Relaxed surfaces of SrNaZr2Zn6 (R3m)

Miller indices refer to the conventional cell with roughly a = 4.3 Å, c = 40.0 Å. A slab's termination, or an adsorbate's site, needn't be the most stable one. Unless it was free, the lattice is the bulk crystal's, which may come from another functional.

A (0001) slab (1 Na, 1 Sr, 6 Zn and 2 Zr atoms), relaxed in r2SCAN+rVV10 with the first 4 atoms held:
10
Lattice="4.3475 0 0 -2.1737 3.765 0 0 0 25.5117" pbc="T T F"
Zr 0 0 11.009
Zn 2.174 1.255 12.644
Zn 0 2.51 12.643
Zr 0 0 14.246
Na 0 0 7.793
Zn 2.174 1.255 9.717
Zn 0 2.51 9.717
Zn 2.174 1.255 15.564
Zn 0 2.51 15.564
Sr 0 0 17.806

A (11-20) slab (5 Na, 5 Sr, 30 Zn and 10 Zr atoms), relaxed in r2SCAN+rVV10:
50
Lattice="7.5301 0 0 2.51 13.5314 0 0 0 24.095" pbc="T T F"
Sr 7.512 4.913 7.308
Zn 2.509 2.775 7.582
Zn 5.007 2.763 7.583
Zn 2.485 0.126 7.669
Zn 5.049 0.118 7.67
Na 2.455 8.793 7.707
Zn 5.038 11.019 7.677
Zn 7.526 11.027 7.675
Zr 2.517 12.192 7.841
Zr 7.527 1.558 7.872
Sr 3.738 5.18 9.644
Na 6.334 8.665 9.665
Zn 1.274 0.09 9.944
Zn 6.258 0.084 9.943
Zr 3.763 1.688 9.921
Zn 1.246 3.011 9.873
Zn 6.272 3.031 9.868
Zn 3.768 10.651 9.862
Zn 8.796 10.671 9.868
Zr 6.276 12.009 9.975
Zn 2.514 0.114 12.047
Zn 5.018 0.117 12.047
Zr 7.524 1.671 12.047
Zn 2.506 3.112 12.047
Zn 5.011 3.095 12.047
Sr 7.499 5.285 12.047
Na 2.582 8.595 12.047
Zn 5.034 10.54 12.047
Zn 7.538 10.544 12.047
Zr 2.521 11.975 12.047
Zr 6.276 12.009 14.12
Zn 1.274 0.09 14.151
Zn 6.258 0.084 14.152
Zr 3.763 1.688 14.174
Zn 1.246 3.011 14.222
Zn 6.272 3.031 14.227
Zn 3.768 10.651 14.233
Zn 8.796 10.671 14.227
Na 6.334 8.665 14.43
Sr 3.738 5.18 14.451
Zr 7.527 1.558 16.223
Zr 2.517 12.192 16.254
Zn 2.485 0.126 16.426
Zn 5.049 0.118 16.425
Na 2.455 8.793 16.388
Zn 5.038 11.019 16.418
Zn 7.526 11.027 16.42
Zn 2.509 2.775 16.513
Zn 5.007 2.763 16.512
Sr 7.512 4.913 16.787

A (11-23) slab (5 Na, 5 Sr, 30 Zn and 10 Zr atoms), relaxed in r2SCAN+rVV10 with the first 18 atoms held:
50
Lattice="7.5301 0 0 -1.255 13.7049 0 0 0 25.5887" pbc="T T F"
Zr 0 0.29 10.885
Zn 2.51 1.588 11.093
Zn 5.02 1.576 11.091
Sr 0 3.81 11.45
Na 2.51 7.187 11.992
Zn 0 9.178 12.312
Zn 5.02 9.17 12.311
Zr 2.51 10.454 12.517
Zn 0 12.068 12.777
Zn 5.02 12.067 12.777
Zr 2.51 13.65 13.031
Zn 1.255 1.231 13.237
Zn 6.275 1.243 13.239
Sr 3.765 3.465 13.596
Na 6.275 6.842 14.139
Zn 1.255 8.826 14.457
Zn 3.765 8.833 14.459
Zr 6.275 10.109 14.664
Na 2.449 8.093 7.688
Zn -0.014 10.219 8.019
Zn 5.016 10.186 8.025
Zr 2.508 11.356 8.361
Zn 0.033 12.829 8.435
Zn 4.99 12.822 8.434
Zn 1.251 1.77 8.814
Zn 6.279 1.781 8.819
Zr 3.767 0.503 8.861
Sr 3.754 3.936 8.975
Na 6.236 7.6 9.809
Zn 1.248 9.542 10.148
Zn 3.752 9.535 10.148
Zr 6.267 10.858 10.418
Zn 1.239 12.423 10.688
Zn 3.779 12.422 10.689
Zn 1.239 11.726 14.858
Zn 3.777 11.724 14.86
Zr 6.272 13.277 15.155
Zn 2.505 0.882 15.398
Zn 5.017 0.887 15.401
Sr -0.002 2.986 15.928
Na 2.574 6.542 16.308
Zn 0.005 8.69 16.684
Zn 5.025 8.716 16.7
Zr 2.509 9.957 16.718
Zn 0.03 11.367 17.11
Zn 4.984 11.382 17.118
Zr 2.504 12.833 17.155
Zn 1.238 0.281 17.625
Zn 6.27 0.302 17.622
Sr 3.728 2.337 18.194

A (1 1 -2 12) slab (6 Na, 6 Sr, 36 Zn and 12 Zr atoms), relaxed in r2SCAN+rVV10 with the first 36 atoms held:
60
Lattice="7.5301 0 0 2.51 16.0842 0 0 0 30.01" pbc="T T F"
Zn 5.02 4.511 11.949
Zn 7.53 4.501 11.943
Zn 1.255 0.881 12.201
Zn 3.765 0.882 12.201
Zn 2.51 13.328 12.448
Zn 7.53 13.322 12.444
Zr 6.275 2.23 13.067
Zr 5.02 14.416 13.146
Sr 2.51 6.405 13.166
Na 8.785 10.457 13.186
Zn 1.255 3.336 13.778
Zn 3.765 3.326 13.772
Zn 2.51 15.791 14.03
Zn 7.53 15.791 14.03
Zn 3.765 12.147 14.272
Zn 6.275 12.153 14.276
Zr 2.51 1.055 14.896
Sr 6.275 5.229 14.995
Na 5.02 9.281 15.015
Zr 8.785 13.241 14.975
Zn 5.02 2.161 15.607
Zn 7.53 2.151 15.6
Zn 3.765 14.615 15.859
Zn 6.275 14.616 15.859
Zn 2.51 10.978 16.105
Zn 7.53 10.972 16.101
Zr 8.785 15.964 16.725
Sr 2.51 4.054 16.824
Na 8.785 8.106 16.844
Zr 5.02 12.066 16.804
Zn 1.255 0.986 17.436
Zn 3.765 0.975 17.429
Zn 2.51 13.44 17.687
Zn 7.53 13.44 17.687
Zn 3.765 9.797 17.93
Zn 6.275 9.803 17.934
Na 5.018 14.565 7.622
Zn 5.021 0.002 8.922
Zn 7.528 0.004 8.923
Na 8.786 13.111 9.477
Zr 2.511 0.914 9.679
Zn 4.995 2.223 10.391
Zn 7.556 2.222 10.392
Zn 3.772 14.583 10.588
Zn 6.267 14.58 10.587
Zr 2.51 3.322 11.319
Na 5.009 11.678 11.435
Zr 8.784 15.636 11.382
Zr 5.019 14.744 18.519
Zr 8.788 10.994 18.612
Sr 6.282 2.763 18.762
Zn 2.511 15.815 19.283
Zn 7.53 15.815 19.282
Zn 6.305 12.149 19.513
Zn 3.738 12.152 19.514
Zr 8.786 13.478 20.186
Sr 2.513 1.377 20.607
Zn 3.772 14.335 21.053
Zn 6.269 14.332 21.052
Sr 8.784 15.893 22.431

A (11-29) slab (6 Na, 6 Sr, 36 Zn and 12 Zr atoms), relaxed in r2SCAN+rVV10 with the first 30 atoms held:
60
Lattice="7.5301 0 0 -1.255 15.0208 0 0 0 29.581" pbc="T T F"
Sr 2.51 11.262 12.09
Zn 0 2.082 12.492
Zn 5.02 2.076 12.489
Zr 6.275 7.106 12.5
Zr 2.51 3.247 13.053
Zn 1.255 8.29 13.071
Zn 3.765 8.28 13.066
Na 5.02 14.343 13.575
Zn 0 4.719 13.763
Zn 5.02 4.719 13.763
Sr 6.275 10.318 14.048
Zn 1.255 1.132 14.447
Zn 3.765 1.139 14.45
Zr 2.51 6.162 14.458
Zr 6.275 2.303 15.011
Zn 0 7.336 15.024
Zn 5.02 7.347 15.029
Na 1.255 13.399 15.533
Zn 1.255 3.775 15.721
Zn 3.765 3.775 15.721
Sr 2.51 9.375 16.006
Zn 0 0.195 16.408
Zn 5.02 0.188 16.405
Zr 6.275 5.219 16.417
Zr 2.51 1.359 16.97
Zn 1.255 6.403 16.987
Zn 3.765 6.392 16.982
Na 5.02 12.455 17.491
Zn 0 2.831 17.679
Zn 5.02 2.831 17.679
Na 2.507 2.68 7.563
Zn 5.021 4.348 8.66
Zn 0 4.351 8.661
Zr 2.512 5.35 9.342
Na 6.268 1.408 9.629
Zn 0.028 6.726 9.85
Zn 4.992 6.729 9.849
Zn 1.259 3.078 10.503
Zn 3.758 3.075 10.503
Zr 2.509 7.943 10.633
Zn -0.01 9.185 11.005
Zn 5.03 9.192 11.012
Zr 6.272 4.233 11.151
Na 2.464 0.295 11.69
Zn 1.237 5.672 11.866
Zn 3.781 5.676 11.868
Sr 6.272 8.359 18.059
Zr 2.51 4.236 18.358
Zn 0.002 14.414 18.482
Zn 2.506 14.413 18.48
Zr 6.275 0.565 18.911
Zn 0.002 5.412 18.975
Zn 5.021 5.409 18.973
Zn 1.227 1.825 19.681
Zn 3.793 1.824 19.679
Sr 2.519 7.213 20.076
Zr 6.277 3.219 20.158
Zn 1.264 4.179 20.922
Zn 3.758 4.176 20.922
Sr 6.276 5.868 22.103

A (11-26) slab (5 Na, 5 Sr, 30 Zn and 10 Zr atoms), relaxed in r2SCAN+rVV10 with the first 22 atoms held:
50
Lattice="7.5301 0 0 2.51 14.2126 0 0 0 26.7713" pbc="T T F"
Zn 3.765 9.642 11.282
Zn 8.785 9.642 11.282
Na 2.51 4.27 11.839
Zr 6.275 11.167 11.772
Zn 3.765 12.408 12.17
Zn 8.785 12.419 12.174
Zn 5.02 6.183 12.454
Zn 7.53 6.19 12.456
Sr 3.765 0.349 12.863
Zr 2.51 7.421 12.851
Zn 5.02 8.977 13.351
Zn 7.53 8.977 13.351
Zr 2.51 10.502 13.841
Na 6.275 3.605 13.909
Zn 7.53 11.743 14.24
Zn 5.02 11.754 14.244
Zn 1.255 5.518 14.523
Zn 3.765 5.525 14.526
Zr 6.275 6.756 14.921
Sr 2.51 13.897 14.932
Zn 3.765 8.312 15.421
Zn 8.785 8.312 15.421
Na 2.5 5.916 7.62
Zn 5.025 7.858 8.352
Zn 7.525 7.854 8.353
Zr 2.51 8.952 8.828
Zn 4.991 10.398 9.154
Zn 7.559 10.395 9.154
Na 6.247 5.062 9.785
Zr 2.508 11.706 9.789
Zn 5.022 12.967 9.957
Zn 7.523 12.956 9.951
Zn 1.259 6.883 10.356
Zn 3.757 6.897 10.36
Sr 7.52 0.87 10.453
Zr 6.273 8.145 10.832
Zr 6.273 9.803 15.885
Na 2.579 2.988 16.026
Zn 3.763 11.067 16.335
Zn 8.784 11.078 16.341
Zn 7.532 5.036 16.702
Zn 5.026 5.058 16.722
Zr 2.509 6.264 16.956
Sr 6.265 13.034 17.149
Zn 4.986 7.619 17.56
Zn 7.559 7.615 17.558
Zr 2.508 9.072 17.828
Zn 5.03 10.137 18.44
Zn 7.519 10.143 18.44
Sr 2.518 11.983 19.377
